Relaxed point defects in ZnMoTeO6 (P21212)

Each is one defect in a periodic cell, named by the atoms that it adds and removes. Nearby atoms may have rearranged, and its site needn't be the most stable one. Unless it was free, the lattice is the bulk crystal's, which may come from another functional.

O in place of one Mo atom (Mo7O49Te8Zn8, charge -3, atomic moments summing to 0.9 μB), loosely relaxed in r2SCAN+rVV10:
72
Lattice="0 5.2413 -8.812 0 5.2413 8.812 10.0372 5.2413 0" pbc="T T T"
O 3.936 6.968 -7.909
O 6.174 8.757 -7.893
O 1.207 6.143 -7.029
O 8.955 9.576 -6.874
Te 5.032 7.879 -6.653
Mo 7.542 10.512 -6.136
Mo 2.471 5.236 -6.043
O 3.247 6.422 -5.086
O 6.78 9.358 -5.129
O 8.207 11.651 -5.07
O 1.679 4.21 -4.924
O 0.689 6.912 -4.007
O 5.81 6.698 -3.843
O 4.324 9.009 -3.821
O 9.227 8.93 -3.717
O 0.003 7.863 -3.295
Mo 5.064 7.849 -2.801
Mo -0.001 2.617 -2.655
Te 2.461 5.355 -2.186
Te 2.363 10.354 -2.107
Te 7.679 10.616 -2.105
O 3.684 6.993 -1.874
O 6.335 8.716 -1.868
O 1.305 3.652 -1.839
O 8.732 6.829 -1.827
O 1.23 9.05 -1.381
O 8.808 11.923 -1.383
O 3.673 4.362 -1.072
O 6.359 6.118 -1.07
O 8.663 9.397 -0.953
O 3.67 9.613 -0.923
O 6.369 11.353 -0.921
O 1.539 6.112 -0.732
Zn 2.541 2.672 -0.27
Zn 7.495 7.813 -0.269
Zn 2.426 7.906 -0.211
Zn 7.612 13.057 -0.208
Zn 5.015 5.24 0.141
Zn 0.169 10.242 0.085
Zn 9.879 10.704 0.09
Zn 5.019 10.482 0.201
O 1.161 3.548 0.942
O 3.86 6.968 0.92
O 6.1 8.758 0.907
O 8.854 6.938 0.96
O 1.189 8.724 1.225
O 8.845 12.234 1.224
O 3.848 4.319 1.732
O 6.181 6.163 1.737
O 8.827 9.577 1.796
O 1.081 6.143 1.94
O 3.822 9.557 1.882
O 6.21 11.409 1.884
Te 10.034 7.862 2.136
Te 5.002 7.845 2.16
Te 10.034 13.102 2.423
Mo 2.494 5.211 2.678
Mo 7.559 10.488 2.775
O 1.832 4.064 3.739
O 3.257 6.361 3.688
O 6.783 9.307 3.736
O 8.352 11.516 3.892
O 9.34 8.792 4.792
O 5.718 6.718 4.989
O 4.22 9.022 4.964
O 0.803 6.781 5.095
Mo 4.972 7.875 6.007
Te 7.574 10.37 6.632
O 3.705 7.002 6.94
O 6.349 8.734 6.936
O 1.375 6.33 7.854
O 8.495 9.611 8.086

O in place of one Mo atom (Mo7O49Te8Zn8, charge -5, atomic moments summing to 0.8 μB), loosely relaxed in r2SCAN+rVV10:
72
Lattice="0 5.2413 -8.812 0 5.2413 8.812 10.0372 5.2413 0" pbc="T T T"
Zn 0.035 5.142 -8.586
O 4.067 7.03 -7.991
O 6.288 8.731 -7.756
O 1.312 6.187 -7.126
O 8.926 9.657 -6.81
Te 5.099 7.771 -6.604
Mo 7.503 10.55 -5.999
Mo 2.122 5.446 -5.606
O 3.629 6.211 -5.175
O 8.221 11.776 -5.029
O 6.775 9.415 -4.933
O 1.038 6.134 -4.452
O 4.23 8.917 -3.791
O 5.787 6.708 -3.665
O 9.37 9.041 -3.714
Mo 0.002 2.601 -2.69
Mo 5.011 7.869 -2.676
Te 2.305 10.125 -2.261
Te 7.489 5.187 -2.135
Te 7.669 10.657 -2.113
Te 2.544 5.232 -2.025
O 8.676 6.891 -1.876
O 6.338 8.758 -1.85
O 1.365 3.454 -1.783
O 3.717 6.857 -1.753
O 1.4 8.594 -1.782
O 8.812 12.008 -1.462
O 3.717 9.502 -1.116
O 8.662 9.447 -0.966
O 3.737 4.279 -0.924
O 6.359 6.163 -0.902
O 6.369 11.35 -0.898
O 1.534 5.977 -0.638
Zn 2.476 2.426 -0.22
Zn 2.407 7.855 -0.207
Zn 7.462 7.868 -0.211
Zn 7.644 13.09 -0.177
Zn 9.813 10.749 0.112
Zn 4.912 10.477 0.161
Zn 5.091 5.22 0.327
O 1.192 3.53 0.919
O 8.937 6.968 0.86
O 0.9 8.622 0.877
O 6.021 8.737 0.882
O 3.738 6.936 1.048
O 8.802 12.151 1.262
O 3.71 9.624 1.65
O 8.813 9.542 1.734
O 3.932 4.316 1.81
O 6.217 6.133 1.859
O 6.245 11.35 1.918
O 1.124 6.174 2.018
Te 0.008 2.653 2.097
Te 4.745 8.141 2.161
Te 0.029 7.893 2.372
Mo 2.576 5.228 2.696
Mo 7.641 10.53 2.872
O 1.902 8.938 3.473
O 1.905 3.983 3.657
O 3.304 6.275 3.823
O 6.735 9.404 3.794
O 8.146 11.803 3.912
O 9.359 9.577 4.082
O 0.744 6.753 5.037
O 5.735 6.748 5.085
O 4.205 9.04 5.14
O 9.457 9.537 5.389
Mo 4.958 7.854 6.143
O 3.669 6.948 6.985
O 6.334 8.731 7.064
O 1.336 6.029 7.803
O 8.512 9.65 8.052

Zn in place of one O atom (Mo8O47Te8Zn9, charge +2), loosely relaxed in r2SCAN+rVV10:
72
Lattice="0 5.2413 -8.812 0 5.2413 8.812 10.0372 5.2413 0" pbc="T T T"
O 6.085 8.734 -7.944
O 3.684 6.93 -7.673
O 8.689 9.482 -7.127
Te 5.066 7.876 -6.601
Mo 2.644 5.626 -6.317
Mo 7.476 10.429 -6.168
O 1.279 4.734 -5.617
O 6.699 9.3 -5.145
O 8.418 11.447 -5.081
O 3.288 6.458 -4.998
Zn 9.993 10.534 -4.373
O 4.281 9.008 -3.764
O 5.784 6.737 -3.732
O 9.317 8.907 -3.71
O 0.76 6.811 -3.592
Mo 5.018 7.881 -2.72
Mo 0.069 2.494 -2.635
Mo 9.924 13.279 -2.646
Te 7.501 10.433 -2.166
Te 2.576 10.515 -2.19
Te 2.535 5.313 -2.142
O 1.292 8.893 -1.854
O 8.661 12.171 -1.869
O 1.36 3.513 -1.841
O 8.766 6.859 -1.774
O 3.686 6.957 -1.793
O 6.335 8.778 -1.783
O 3.685 4.35 -0.979
O 8.656 9.526 -0.958
O 6.396 11.379 -0.961
O 1.424 6.126 -0.857
O 6.485 6.12 -0.896
O 3.63 9.568 -0.929
Zn 2.601 2.695 -0.267
Zn 2.509 7.874 -0.171
Zn 7.488 13.052 -0.236
Zn 7.654 7.834 -0.075
Zn 9.996 15.645 0.019
Zn 5.012 5.284 0.206
Zn 5.108 10.375 0.175
Zn 10.014 10.419 0.252
O 0.989 8.768 0.771
O 1.251 3.591 0.925
O 9.193 6.814 0.897
O 8.889 12.144 0.886
O 3.876 6.961 0.993
O 6.133 8.747 0.954
O 8.766 9.507 1.739
O 3.914 4.353 1.844
O 1.163 6.188 1.831
O 6.244 6.223 1.801
O 3.77 9.571 1.8
O 6.135 11.401 1.757
Te 10.021 13.058 2.089
Te 0.363 2.428 2.155
Te 4.988 7.906 2.222
Mo 2.53 5.252 2.708
Mo 7.523 10.436 2.654
O 1.796 4.078 3.711
O 6.727 9.343 3.724
O 8.318 11.589 3.651
O 3.239 6.375 3.779
O 5.762 6.749 4.978
O 4.135 8.948 4.966
O 9.224 9.038 4.994
O 0.808 6.648 5.103
Mo 4.989 7.882 5.995
Te 7.459 10.477 6.554
O 6.306 8.822 6.896
O 3.75 6.943 7.031
O 8.681 9.448 7.66
O 1.406 6.194 7.847

Zn in place of one O atom (Mo8O47Te8Zn9, charge +4), loosely relaxed in r2SCAN+rVV10:
72
Lattice="0 5.2413 -8.812 0 5.2413 8.812 10.0372 5.2413 0" pbc="T T T"
O 6.135 8.778 -7.866
O 3.597 7.013 -7.527
O 8.745 9.486 -7.137
Mo 2.943 5.686 -6.439
Te 5.158 8.048 -6.435
O 1.147 5.661 -6.341
Mo 7.506 10.421 -6.217
O 6.664 9.261 -5.216
O 8.388 11.439 -5.097
O 3.49 6.124 -4.911
Zn 0.143 5.382 -4.7
O 9.519 9.043 -3.925
O 5.873 6.82 -3.747
O 4.252 8.961 -3.746
O 0.833 6.788 -3.637
Mo 0.019 2.581 -2.736
Mo 5.03 7.865 -2.697
Mo 9.988 13.242 -2.692
Te 7.56 10.481 -2.222
Te 2.558 5.248 -2.138
Te 2.564 10.498 -2.074
O 8.696 6.948 -1.893
O 8.731 12.163 -1.868
O 1.318 3.447 -1.813
O 3.726 6.865 -1.815
O 1.301 8.861 -1.836
O 6.289 8.859 -1.731
O 6.451 6.133 -0.957
O 8.691 9.522 -1.026
O 6.481 11.4 -0.957
O 3.637 4.286 -0.905
O 1.45 6.115 -0.881
O 3.627 9.484 -0.85
Zn 2.484 2.658 -0.249
Zn 2.519 7.796 -0.155
Zn 7.551 7.806 -0.224
Zn 7.513 13.091 -0.238
Zn 5.277 10.175 -0.046
Zn 10.024 10.47 0.127
Zn 9.999 15.614 0.109
Zn 5.01 5.258 0.164
O 0.979 8.651 0.771
O 8.989 6.883 0.931
O 8.829 12.075 0.94
O 1.126 3.513 0.959
O 3.915 6.898 0.998
O 6.138 8.749 1.036
O 1.144 6.114 1.827
O 6.284 6.201 1.756
O 8.786 9.507 1.776
O 6.042 11.408 1.829
O 3.95 4.37 1.934
O 3.63 9.333 1.97
Te 0.001 7.74 2.091
Te 9.924 8.005 2.154
Te 5.012 7.792 2.264
Mo 7.422 10.502 2.684
Mo 2.516 5.245 2.769
O 8.222 11.633 3.678
O 1.77 4.086 3.766
O 3.197 6.401 3.817
O 6.693 9.41 3.768
O 9.248 8.986 4.951
O 0.778 6.63 5.145
O 5.775 6.682 5.08
O 4.137 8.856 5.09
Mo 5.007 7.809 6.118
Te 7.48 10.457 6.541
O 6.327 8.801 6.969
O 3.784 6.877 7.189
O 8.702 9.49 7.673
O 1.462 6.102 8.055

Zn in place of one O atom (Mo8O47Te8Zn9, charge -2, atomic moments summing to 1.8 μB), loosely relaxed in r2SCAN+rVV10:
72
Lattice="0 5.2413 -8.812 0 5.2413 8.812 10.0372 5.2413 0" pbc="T T T"
Zn 0.026 5.21 -8.67
O 3.967 6.891 -7.815
O 6.368 8.726 -7.605
O 1.341 6.273 -7.347
O 8.997 9.508 -6.965
Te 5.032 7.826 -6.55
Mo 2.533 5.37 -6.291
Mo 7.397 10.179 -6.166
O 1.427 4.487 -5.225
O 3.181 6.522 -5.18
O 8.413 11.445 -5.226
O 6.667 9.324 -4.894
Zn 9.85 10.659 -4.254
O 9.281 8.878 -3.758
O 5.826 6.613 -3.725
O 4.178 8.82 -3.696
Mo 0.097 2.457 -2.723
Te 1.916 5.866 -2.735
Mo 5.08 7.777 -2.681
Mo 0.135 7.744 -2.635
Te 7.436 10.592 -2.106
O 8.704 6.92 -1.851
O 1.2 3.48 -1.812
O 1.34 8.825 -1.752
O 6.286 8.852 -1.764
O 8.661 12.2 -1.782
O 3.904 6.965 -1.587
O 4.004 4.01 -1.007
O 6.46 6.185 -0.984
O 1.336 6.263 -0.902
O 8.571 9.633 -0.9
O 3.532 9.704 -0.811
O 6.439 11.412 -0.726
Zn 2.584 2.849 -0.27
Zn 7.546 7.896 -0.267
Zn 2.575 7.901 -0.211
Zn 7.586 13.13 -0.184
Zn 4.846 5.436 -0.054
Zn 10.025 10.504 0.154
Zn 5.047 10.414 0.26
O 8.971 7 0.82
O 1.145 3.624 0.906
O 3.897 6.94 1.032
O 6.153 8.737 1.005
O 1.202 8.776 0.962
O 8.969 12.164 0.995
O 3.866 4.239 1.751
O 6.17 6.133 1.804
O 1.275 6.165 1.81
O 3.832 9.521 1.923
O 8.881 9.517 1.862
O 6.222 11.35 1.996
Te 0.008 2.63 2.089
Te 0.082 7.855 2.197
Te 5.118 7.739 2.271
Mo 2.573 5.195 2.686
Mo 7.575 10.433 2.836
O 1.795 4.058 3.696
O 3.411 6.258 3.735
O 6.858 9.276 3.863
O 8.379 11.54 3.855
O 0.958 6.72 4.955
O 9.452 8.783 4.989
O 4.178 9.078 4.974
O 5.574 6.79 5.478
Mo 4.794 8.152 6.265
Te 2.529 5.275 6.584
Te 7.561 10.433 6.608
O 3.461 6.986 7.033
O 6.418 8.839 6.978
O 1.155 6.12 7.591
O 8.618 9.578 7.94

Zn in place of one O atom (Mo8O47Te8Zn9, charge -4, atomic moments summing to 1.8 μB), loosely relaxed in r2SCAN+rVV10:
72
Lattice="0 5.2413 -8.812 0 5.2413 8.812 10.0372 5.2413 0" pbc="T T T"
Zn 0.013 5.276 -8.649
O 3.977 6.83 -7.833
O 6.336 8.663 -7.596
O 1.29 6.387 -7.396
O 9.014 9.582 -6.934
Te 4.984 7.746 -6.48
Mo 2.582 5.382 -6.444
Mo 7.319 10.12 -6.185
O 1.368 4.623 -5.312
O 3.303 6.558 -5.307
O 8.205 11.483 -5.278
O 6.684 9.222 -4.878
Zn 9.853 10.84 -4.431
O 5.857 6.573 -3.748
O 4.202 8.795 -3.708
O 9.35 8.995 -3.726
Mo 0.096 2.497 -2.732
Te 1.864 5.822 -2.74
Mo 0.11 7.683 -2.71
Mo 5.107 7.742 -2.698
Te 7.447 10.595 -2.115
O 8.666 6.943 -1.92
O 1.408 8.775 -1.863
O 6.293 8.848 -1.776
O 8.641 12.207 -1.784
O 1.157 3.421 -1.689
O 3.931 6.96 -1.616
O 6.446 6.187 -1.04
O 4.051 3.973 -0.95
O 8.593 9.647 -0.903
O 1.417 6.257 -0.81
O 3.512 9.686 -0.806
O 6.457 11.388 -0.702
Zn 7.554 7.905 -0.298
Zn 2.588 2.878 -0.191
Zn 2.549 7.865 -0.226
Zn 7.591 13.131 -0.157
Zn 4.902 5.396 0.002
Zn 10.028 10.558 0.187
Zn 5.057 10.369 0.258
O 8.977 7.072 0.794
O 1.166 3.707 1.009
O 3.871 6.916 1.027
O 6.153 8.671 0.95
O 1.245 8.854 0.974
O 9.026 12.261 0.996
O 6.086 6.027 1.728
O 3.802 4.152 1.789
O 8.849 9.606 1.838
O 1.28 6.237 1.892
O 3.948 9.445 1.945
O 6.22 11.304 2.03
Te 0.015 2.626 2.124
Te 5.105 7.731 2.241
Te 0.113 7.961 2.237
Mo 2.548 5.182 2.703
Mo 7.601 10.453 2.889
O 3.463 6.216 3.72
O 1.755 4.097 3.758
O 6.897 9.249 3.875
O 8.42 11.575 3.899
O 1.013 6.831 4.927
O 9.428 8.813 4.956
O 4.196 8.988 5.018
O 5.539 6.681 5.598
Mo 4.785 8.091 6.338
Te 2.506 5.22 6.564
Te 7.58 10.412 6.596
O 6.433 8.806 6.976
O 3.395 6.981 7.08
O 1.076 6.041 7.496
O 8.583 9.631 8.009

Zn in place of one O atom (Mo8O47Te8Zn9, charge +3, atomic moments summing to 0.9 μB), loosely relaxed in r2SCAN+rVV10:
72
Lattice="0 5.2413 -8.812 0 5.2413 8.812 10.0372 5.2413 0" pbc="T T T"
O 6.201 8.829 -7.822
O 3.569 6.941 -7.591
O 8.851 9.436 -7.145
Mo 2.916 5.707 -6.456
O 1.102 5.718 -6.392
Mo 7.506 10.42 -6.358
Te 5.272 8.13 -6.308
O 6.595 9.232 -5.264
O 8.406 11.476 -5.185
O 3.481 6.196 -4.943
Zn 0.065 5.398 -4.757
O 9.534 9.039 -3.911
O 5.877 6.831 -3.735
O 4.252 8.97 -3.733
O 0.822 6.759 -3.64
Mo 0.02 2.577 -2.729
Mo 5.029 7.872 -2.684
Mo 9.993 13.225 -2.705
Te 7.561 10.489 -2.225
Te 2.557 5.235 -2.142
Te 2.557 10.491 -2.088
O 8.681 6.959 -1.9
O 8.72 12.169 -1.875
O 1.328 3.434 -1.804
O 3.722 6.859 -1.813
O 1.313 8.835 -1.845
O 6.288 8.86 -1.725
O 6.444 6.128 -0.969
O 8.694 9.533 -1.03
O 6.476 11.41 -0.958
O 3.638 4.286 -0.894
O 1.444 6.102 -0.892
O 3.648 9.486 -0.878
Zn 2.479 2.65 -0.225
Zn 2.534 7.788 -0.161
Zn 7.516 7.815 -0.216
Zn 7.528 13.087 -0.204
Zn 5.249 10.237 0.007
Zn 10.009 15.597 0.144
Zn 0.002 5.204 0.156
Zn 5.01 5.258 0.192
O 1.041 8.635 0.785
O 8.941 6.866 0.916
O 8.871 12.071 0.938
O 1.09 3.472 0.968
O 3.885 6.905 1.012
O 6.116 8.774 1.038
O 6.209 6.249 1.726
O 1.151 6.066 1.829
O 8.76 9.474 1.766
O 6.105 11.438 1.826
O 3.98 4.37 1.963
O 3.631 9.365 1.959
Te 0.027 7.748 2.098
Te 9.886 7.951 2.177
Te 5 7.797 2.273
Mo 7.431 10.498 2.694
Mo 2.522 5.225 2.784
O 8.257 11.617 3.685
O 1.793 4.058 3.786
O 3.172 6.404 3.828
O 6.68 9.419 3.782
O 9.263 8.984 4.945
O 5.768 6.69 5.093
O 4.136 8.866 5.11
O 0.766 6.612 5.157
Mo 5.006 7.814 6.132
Te 7.484 10.451 6.539
O 6.331 8.802 6.986
O 3.773 6.873 7.183
O 8.712 9.493 7.67
O 1.446 6.083 8.039

Zn in place of one O atom (Mo8O47Te8Zn9, charge +1, atomic moments summing to 0.9 μB), loosely relaxed in r2SCAN+rVV10:
72
Lattice="0 5.2413 -8.812 0 5.2413 8.812 10.0372 5.2413 0" pbc="T T T"
O 6.082 8.737 -7.955
O 3.771 6.914 -7.749
O 8.711 9.5 -7.142
Te 5.074 7.868 -6.615
Mo 2.584 5.682 -6.334
Mo 7.503 10.443 -6.158
O 1.46 4.417 -5.516
O 6.71 9.298 -5.158
O 8.481 11.428 -5.059
O 3.152 6.581 -5.033
Zn 0.094 5.24 -4.545
O 5.734 6.745 -3.768
O 4.288 9.048 -3.784
O 9.278 8.952 -3.717
O 0.749 6.78 -3.597
Mo 4.998 7.901 -2.743
Mo 9.921 13.248 -2.656
Mo 0.02 2.545 -2.643
Te 7.464 5.234 -2.241
Te 2.526 5.306 -2.15
Te 7.498 10.425 -2.168
O 1.281 8.875 -1.859
O 8.659 12.167 -1.869
O 1.336 3.505 -1.826
O 3.664 6.958 -1.835
O 6.352 8.752 -1.818
O 8.763 6.865 -1.743
O 3.674 4.357 -0.971
O 3.655 9.535 -0.993
O 8.667 9.518 -0.972
O 1.413 6.123 -0.869
O 6.469 6.112 -0.894
O 6.394 11.36 -0.947
Zn 2.599 2.707 -0.253
Zn 2.501 7.878 -0.189
Zn 7.49 13.036 -0.211
Zn 7.643 7.858 -0.027
Zn 9.967 15.655 0.041
Zn 5.012 5.298 0.238
Zn 5.037 10.427 0.205
Zn 10.007 10.424 0.275
O 1.009 8.79 0.761
O 9.169 6.825 0.92
O 6.087 8.752 0.92
O 8.933 12.18 0.866
O 1.253 3.579 0.952
O 3.869 6.946 0.963
O 8.704 9.55 1.698
O 3.891 4.338 1.844
O 1.176 6.194 1.83
O 6.283 6.204 1.807
O 3.777 9.556 1.765
O 6.181 11.432 1.784
Te 0.02 7.853 2.093
Te 0.362 2.404 2.191
Te 4.9 7.985 2.201
Mo 2.524 5.245 2.717
Mo 7.526 10.449 2.698
O 1.785 4.098 3.746
O 6.719 9.333 3.739
O 8.354 11.572 3.707
O 3.241 6.383 3.767
O 5.764 6.734 4.979
O 4.168 8.962 4.98
O 9.212 9.021 5.003
O 0.783 6.671 5.138
Mo 5.002 7.872 5.998
Te 2.553 5.279 6.63
O 6.322 8.801 6.905
O 3.739 6.942 7.017
O 8.68 9.453 7.672
O 1.456 6.153 7.94

Zn in place of one O atom (Mo8O47Te8Zn9, charge -1, atomic moments summing to 0.9 μB), loosely relaxed in r2SCAN+rVV10:
72
Lattice="0 5.2413 -8.812 0 5.2413 8.812 10.0372 5.2413 0" pbc="T T T"
Zn 0.031 5.215 -8.672
O 3.969 6.892 -7.803
O 6.359 8.743 -7.618
O 1.357 6.285 -7.345
O 8.92 9.487 -6.974
Te 5.052 7.846 -6.552
Mo 2.543 5.381 -6.286
Mo 7.43 10.259 -6.162
O 1.402 4.549 -5.226
O 3.217 6.495 -5.171
O 8.386 11.433 -5.177
O 6.695 9.322 -4.944
Zn 9.858 10.648 -4.169
O 9.268 8.852 -3.768
O 5.856 6.655 -3.726
O 4.205 8.841 -3.72
Mo 0.086 2.435 -2.725
Te 1.99 5.82 -2.693
Mo 5.08 7.798 -2.688
Mo 0.149 7.69 -2.603
Te 7.421 10.584 -2.083
O 1.183 3.469 -1.824
O 8.681 6.914 -1.846
O 1.333 8.812 -1.76
O 6.27 8.88 -1.752
O 8.662 12.199 -1.757
O 3.852 6.959 -1.65
O 3.965 4.023 -1.054
O 6.429 6.205 -0.988
O 1.335 6.273 -0.907
O 8.567 9.618 -0.89
O 3.531 9.694 -0.814
O 6.436 11.428 -0.711
Zn 2.594 2.848 -0.265
Zn 2.57 7.924 -0.193
Zn 7.548 7.898 -0.246
Zn 7.577 13.138 -0.166
Zn 4.806 5.439 -0.088
Zn 10.017 10.498 0.155
Zn 5.033 10.439 0.262
O 8.97 6.98 0.842
O 1.149 3.635 0.893
O 3.91 6.946 1.011
O 1.169 8.79 0.967
O 6.147 8.751 1.005
O 8.963 12.154 1.003
O 3.866 4.263 1.723
O 6.198 6.142 1.831
O 1.27 6.191 1.802
O 3.827 9.489 1.921
O 8.894 9.516 1.857
O 6.214 11.36 2.026
Te 0.031 2.643 2.081
Te 0.081 7.829 2.204
Te 5.088 7.785 2.264
Mo 2.586 5.213 2.672
Mo 7.584 10.433 2.834
O 1.817 4.07 3.678
O 3.423 6.279 3.717
O 6.886 9.26 3.856
O 8.407 11.518 3.862
O 9.532 8.604 4.91
O 4.195 9.052 4.95
O 0.95 6.697 4.955
O 5.57 6.759 5.514
Mo 4.797 8.145 6.262
Te 2.534 5.283 6.58
Te 7.547 10.445 6.624
O 3.453 6.974 7.037
O 6.399 8.848 6.986
O 1.145 6.116 7.576
O 8.609 9.589 7.95

Zn in place of one O atom (Mo8O47Te8Zn9, charge -3, atomic moments summing to 2.6 μB), loosely relaxed in r2SCAN+rVV10:
72
Lattice="0 5.2413 -8.812 0 5.2413 8.812 10.0372 5.2413 0" pbc="T T T"
Zn 0.02 5.26 -8.658
O 3.955 6.845 -7.799
O 6.338 8.679 -7.573
O 1.28 6.361 -7.39
O 8.995 9.529 -6.966
Te 4.993 7.769 -6.478
Mo 2.564 5.377 -6.424
Mo 7.354 10.144 -6.168
O 1.353 4.592 -5.303
O 3.23 6.533 -5.24
O 8.355 11.448 -5.24
O 6.66 9.288 -4.868
Zn 9.843 10.679 -4.318
O 5.842 6.611 -3.741
O 4.18 8.805 -3.7
O 9.294 8.889 -3.745
Te 1.936 5.848 -2.818
Mo 0.107 2.453 -2.728
Mo 5.087 7.761 -2.687
Mo 0.144 7.716 -2.629
Te 7.434 10.605 -2.104
O 8.684 6.919 -1.885
O 1.193 3.454 -1.783
O 1.385 8.821 -1.788
O 6.28 8.855 -1.77
O 8.637 12.206 -1.772
O 3.896 6.944 -1.62
O 4.037 3.984 -0.957
O 6.439 6.199 -1.028
O 1.304 6.296 -0.961
O 8.58 9.639 -0.907
O 3.537 9.684 -0.815
O 6.443 11.401 -0.699
Zn 7.543 7.913 -0.288
Zn 2.588 2.866 -0.219
Zn 2.556 7.86 -0.222
Zn 7.585 13.135 -0.147
Zn 4.887 5.407 -0.007
Zn 10.021 10.546 0.155
Zn 5.052 10.383 0.275
O 8.961 7.053 0.792
O 1.151 3.684 0.932
O 3.895 6.922 1.021
O 6.171 8.703 0.984
O 1.235 8.829 0.959
O 9.011 12.218 0.991
O 3.825 4.185 1.795
O 6.141 6.072 1.755
O 1.304 6.22 1.802
O 3.934 9.457 1.947
O 8.879 9.571 1.854
O 6.213 11.319 2.03
Te 0.021 2.629 2.079
Te 0.109 7.925 2.215
Te 5.113 7.745 2.255
Mo 2.558 5.205 2.691
Mo 7.593 10.439 2.865
O 1.747 4.112 3.724
O 3.433 6.256 3.725
O 6.897 9.251 3.874
O 8.399 11.552 3.883
O 0.985 6.754 4.929
O 9.446 8.769 5.015
O 4.204 9.031 5.02
O 5.554 6.72 5.573
Mo 4.801 8.12 6.326
Te 2.534 5.254 6.577
Te 7.569 10.43 6.607
O 6.43 8.823 6.997
O 3.431 6.983 7.079
O 1.117 6.091 7.53
O 8.6 9.617 7.982

Zn in place of one O atom (Mo8O47Te8Zn9, charge -5, atomic moments summing to 0.8 μB), loosely relaxed in r2SCAN+rVV10:
72
Lattice="0 5.2413 -8.812 0 5.2413 8.812 10.0372 5.2413 0" pbc="T T T"
Zn -0.001 5.293 -8.638
O 4.003 6.818 -7.847
O 6.341 8.655 -7.583
O 1.236 6.421 -7.397
O 9.021 9.617 -6.927
Mo 2.622 5.399 -6.483
Te 4.962 7.727 -6.454
Mo 7.301 10.104 -6.183
O 1.356 4.644 -5.268
O 3.317 6.618 -5.333
O 8.178 11.489 -5.281
O 6.69 9.222 -4.855
Zn 9.854 10.867 -4.506
O 5.843 6.554 -3.757
O 4.199 8.785 -3.7
O 9.336 9.011 -3.706
Te 1.85 5.801 -2.767
Mo 0.089 2.511 -2.726
Mo 0.1 7.677 -2.698
Mo 5.108 7.724 -2.695
Te 2.501 10.443 -2.248
Te 7.451 10.597 -2.12
O 8.668 6.938 -1.923
O 1.433 8.754 -1.868
O 6.306 8.833 -1.795
O 8.631 12.211 -1.778
O 1.156 3.412 -1.667
O 3.942 6.95 -1.605
O 6.44 6.175 -1.059
O 4.055 3.96 -0.936
O 8.599 9.661 -0.906
O 1.406 6.269 -0.825
O 3.53 9.68 -0.822
O 6.454 11.374 -0.705
Zn 7.552 7.909 -0.323
Zn 2.589 2.86 -0.172
Zn 2.553 7.854 -0.223
Zn 7.581 13.127 -0.141
Zn 4.923 5.372 0.024
Zn 10.024 10.596 0.207
Zn 5.078 10.331 0.278
O 8.963 7.102 0.77
O 6.163 8.623 0.933
O 1.172 3.738 1.007
O 3.848 6.864 1.029
O 1.278 8.893 0.985
O 9.056 12.32 0.995
O 6.08 5.991 1.709
O 3.788 4.116 1.802
O 8.844 9.642 1.832
O 1.274 6.258 1.898
O 3.998 9.393 1.906
O 6.233 11.282 2.025
Te 0.028 2.61 2.103
Te 5.087 7.725 2.235
Te 0.138 8.023 2.256
Mo 2.533 5.18 2.685
Mo 7.609 10.455 2.902
O 1.732 4.107 3.749
O 3.454 6.2 3.717
O 6.904 9.243 3.888
O 8.414 11.595 3.908
O 1.007 6.846 4.931
O 9.429 8.858 5.014
O 4.184 8.986 5.025
O 5.541 6.684 5.584
Mo 4.779 8.084 6.341
Te 7.582 10.394 6.595
O 6.435 8.795 6.977
O 3.391 6.981 7.074
O 1.08 6.023 7.502
O 8.577 9.63 8.019

Zn in place of one Te atom (Mo8O48Te7Zn9, charge -2), loosely relaxed in r2SCAN+rVV10:
72
Lattice="0 5.2413 -8.812 0 5.2413 8.812 10.0372 5.2413 0" pbc="T T T"
Zn 9.993 10.516 -8.529
O 6.142 8.753 -7.963
O 3.959 6.943 -7.851
O 1.215 6.236 -6.926
O 8.922 9.556 -6.948
Te 5.108 7.87 -6.636
Mo 7.658 10.701 -6.158
Mo 2.481 5.316 -6.046
O 6.875 9.499 -5.202
O 1.694 4.181 -5.016
O 3.319 6.41 -5.014
O 8.343 11.757 -5.014
O 5.834 6.757 -3.799
O 4.34 9.029 -3.782
O 0.776 6.728 -3.735
O 9.25 8.981 -3.725
Mo 5.049 7.862 -2.759
Mo -0.001 2.622 -2.695
Mo 0 7.863 -2.727
Te 2.501 5.26 -2.2
Te 7.542 10.451 -2.158
O 3.683 6.961 -1.899
O 1.317 3.57 -1.807
O 8.72 6.917 -1.805
O 1.318 8.813 -1.819
O 6.363 8.758 -1.799
O 8.72 12.154 -1.819
O 3.671 4.361 -0.999
O 6.367 6.122 -0.999
O 1.391 6.187 -0.964
O 3.628 9.596 -0.945
O 8.661 9.554 -0.907
O 6.41 11.372 -0.945
Zn 2.476 7.884 -0.207
Zn 7.563 13.084 -0.208
Zn 2.551 2.698 -0.105
Zn 7.491 7.787 -0.103
Zn 5.019 5.242 0.234
Zn 0.045 5.211 0.281
Zn 5.019 10.484 0.257
O 3.897 6.973 0.85
O 1.352 3.775 0.993
O 8.689 6.711 0.995
O 1.113 8.763 0.959
O 6.08 8.783 0.96
O 8.928 12.207 0.956
Zn 0.003 2.623 1.75
O 3.896 4.254 1.83
O 6.145 6.23 1.829
O 3.767 9.569 1.82
O 6.275 11.397 1.819
O 1.117 6.17 1.865
O 8.826 9.492 1.883
Te 0.001 7.863 2.224
Te 4.933 7.856 2.177
Mo 2.379 5.02 2.653
Mo 7.558 10.408 2.766
O 3.162 6.219 3.614
O 1.692 3.962 3.794
O 6.718 9.312 3.796
O 8.343 11.541 3.798
O 5.697 6.695 5.03
O 4.202 8.967 5.011
O 0.784 6.744 5.09
O 9.26 8.994 5.073
Mo 4.989 7.863 6.052
Te 7.537 10.467 6.612
Te 2.494 5.276 6.656
O 6.356 8.765 6.91
O 3.675 6.968 7.013
O 8.648 9.54 7.846
O 1.378 6.174 7.907
